Relaxed crystal structures

KIrSi (P4/nmm), relaxed in optB86b-vdW:
{"group": "P4/nmm", "origin": 2, "cell": {"a": 4.134, "c": 8.04}, "sites": [["K", "2c", 0.25, 0.25, 0.3437], ["Ir", "2a", 0.75, 0.25, 0], ["Si", "2c", 0.25, 0.25, 0.8485]]}

SrOsSi (P4/nmm), relaxed in optB86b-vdW:
{"group": "P4/nmm", "origin": 2, "cell": {"a": 4.277, "c": 7.413}, "sites": [["Sr", "2c", 0.25, 0.25, 0.3176], ["Os", "2a", 0.75, 0.25, 0], ["Si", "2c", 0.25, 0.25, 0.8469]]}

BaIrSi (P4/nmm), relaxed in optB86b-vdW:
{"group": "P4/nmm", "origin": 2, "cell": {"a": 4.125, "c": 9.513}, "sites": [["Ba", "2c", 0.25, 0.25, 0.2994], ["Ir", "2a", 0.75, 0.25, 0], ["Si", "2c", 0.25, 0.25, 0.8706]]}

BaOsSi (P4/nmm), relaxed in optB86b-vdW:
{"group": "P4/nmm", "origin": 2, "cell": {"a": 4.287, "c": 8.163}, "sites": [["Ba", "2c", 0.25, 0.25, 0.3122], ["Os", "2a", 0.75, 0.25, 0], ["Si", "2c", 0.25, 0.25, 0.8624]]}

RbIrSi (P4/nmm), relaxed in optB86b-vdW:
{"group": "P4/nmm", "origin": 2, "cell": {"a": 4.148, "c": 8.715}, "sites": [["Rb", "2c", 0.25, 0.25, 0.3384], ["Ir", "2a", 0.75, 0.25, 0], ["Si", "2c", 0.25, 0.25, 0.8618]]}

KOsSi (P4/nmm), relaxed in optB86b-vdW:
{"group": "P4/nmm", "origin": 2, "cell": {"a": 4.311, "c": 7.378}, "sites": [["K", "2c", 0.25, 0.25, 0.3526], ["Os", "2a", 0.75, 0.25, 0], ["Si", "2c", 0.25, 0.25, 0.8637]]}
